Relaxed surfaces of LaNi4Ga (P-6m2)

Miller indices refer to the conventional cell with roughly a = 5.1 Å, c = 3.8 Å. A slab's termination, or an adsorbate's site, needn't be the most stable one. Unless it was free, the lattice is the bulk crystal's, which may come from another functional.

A (11-21) slab (5 Ga, 5 La and 20 Ni atoms), relaxed in r2SCAN with the first 12 atoms held:
30
Lattice="6.4258 0 0 0.2254 6.4218 0 0 0 25.2889" pbc="T T F"
La 0 0 11.029
Ga 4.359 2.141 11.029
Ni 0.134 3.21 11.007
Ni 2.292 4.281 11.029
Ni 3.438 6.401 11.051
Ni 4.451 4.339 12.099
Ni 2.426 5.423 13.147
Ni 4.359 0.073 13.168
La 2.292 2.213 13.168
Ni 5.505 2.192 13.19
Ga 0.225 4.354 13.168
Ni 0.092 0.13 14.238
Ni 6.29 6.147 8.291
Ga 1.94 0.122 8.639
La 4.258 4.158 8.737
Ni 4.161 0.88 9.005
Ni 6.313 1.992 9.006
Ni 1.03 4.208 9.029
Ni 2.14 2.161 9.925
Ni 4.501 1.258 15.276
Ni 0.294 2.224 15.297
Ni 1.328 4.448 15.314
La 4.566 4.408 15.257
Ga 2.223 0.19 15.386
Ni 2.391 2.459 16.434
Ni 2.661 4.749 17.242
Ni 3.527 0.467 17.345
Ni 0.308 3.513 17.27
La 6.41 0.312 17.48
Ga 4.411 2.748 17.755

A (0001) slab (4 Ga, 4 La and 16 Ni atoms), relaxed in r2SCAN with the first 12 atoms held:
24
Lattice="5.1538 0 0 -2.5769 4.4633 0 0 0 29.0724" pbc="T T F"
Ni -1.262 2.247 11.658
Ni 1.262 2.247 11.658
Ni 0 4.433 11.658
La 0 0 13.577
Ga 2.577 1.488 13.577
Ni 0 2.976 13.577
Ni -1.262 2.247 15.496
Ni 1.262 2.247 15.496
Ni 0 4.433 15.496
La 0 0 17.415
Ga 2.577 1.488 17.415
Ni 0 2.976 17.415
Ni -1.286 2.233 7.905
Ni 1.286 2.233 7.905
Ni 0 4.461 7.905
La 0 0 9.408
Ga 2.577 1.488 9.789
Ni 0 2.976 9.77
Ni -1.263 2.247 19.339
Ni 1.263 2.247 19.339
Ni 0 4.434 19.339
La 0 0 21.235
Ni 0 2.976 21.23
Ga 2.577 1.488 21.264
